Relaxed structures: Im-3m Fe(100) on P4/nmm BaHfN2(001)

2 cells of Fe(100) on 1 of BaHfN2(001), with [011] along [100]; the film is strained by +2.1% and +2.1% in the plane and −2.3% along its normal. The learned potential PET-MAD placed the film on the substrate, for up to three pairs of terminations. DFT then relaxed up to 6 Å on each side of the interface, with the rest of the substrate held and the rest of the film rigid, and the same atoms of each slab alone.

The interface (Ba6Fe18Hf6N12), relaxed in r2SCAN+rVV10:
42
Lattice="4.1228 0 0 0 4.1228 0 0 0 50.4" pbc="T T F"
Ba 0.004 2.057 7.333
N 2.055 4.116 7.681
Hf 2.061 4.12 9.645
N 2.062 2.059 10.368
N 0 4.122 10.366
Hf 0.001 2.061 11.077
N 0 2.061 13.056
Ba 2.061 0 13.273
Ba 0 2.061 15.805
N 2.061 0 16.023
Hf 2.061 0 18.003
N 0 0 18.717
N 2.061 2.061 18.717
Hf 0 2.061 19.432
N 0 2.061 21.412
Ba 2.061 0 21.629
Ba 0 2.061 24.161
N 2.061 0 24.378
Hf 2.061 0.001 26.34
N 4.122 0.001 27.056
N 2.061 2.062 27.056
Hf 4.122 2.062 27.774
Ba 2.06 0.001 29.784
N 4.122 2.062 29.75
Fe 4.121 2.063 31.762
Fe 2.06 0.002 32.336
Fe 4.121 0.002 33.436
Fe 2.06 2.063 33.436
Fe 2.06 0.002 34.843
Fe 4.121 2.063 34.811
Fe 4.121 0.002 36.203
Fe 2.06 2.063 36.203
Fe 2.06 0.002 37.585
Fe 4.121 2.063 37.585
Fe 4.121 0.002 38.979
Fe 2.06 2.063 38.979
Fe 2.06 0.002 40.373
Fe 4.121 2.063 40.373
Fe 4.121 0.002 41.768
Fe 2.06 2.063 41.768
Fe 2.06 0.002 43.162
Fe 4.121 2.063 43.162

The strained slab of Im-3m Fe(100) alone (Fe18), relaxed in r2SCAN+rVV10:
18
Lattice="4.1228 0 0 0 4.1228 0 0 0 25.6" pbc="T T F"
Fe 0.001 2.061 7.284
Fe 2.063 4.122 7.284
Fe 2.063 2.061 8.598
Fe 0.001 4.122 8.598
Fe 0.001 2.061 10.008
Fe 2.063 4.122 10.008
Fe 2.063 2.06 11.409
Fe 0.001 4.122 11.409
Fe 0.001 2.061 12.8
Fe 2.063 4.122 12.8
Fe 2.063 2.061 14.194
Fe 0.001 4.122 14.194
Fe 0.001 2.061 15.589
Fe 2.063 4.122 15.589
Fe 2.063 2.061 16.983
Fe 0.001 4.122 16.983
Fe 0.001 2.061 18.377
Fe 2.063 4.122 18.377
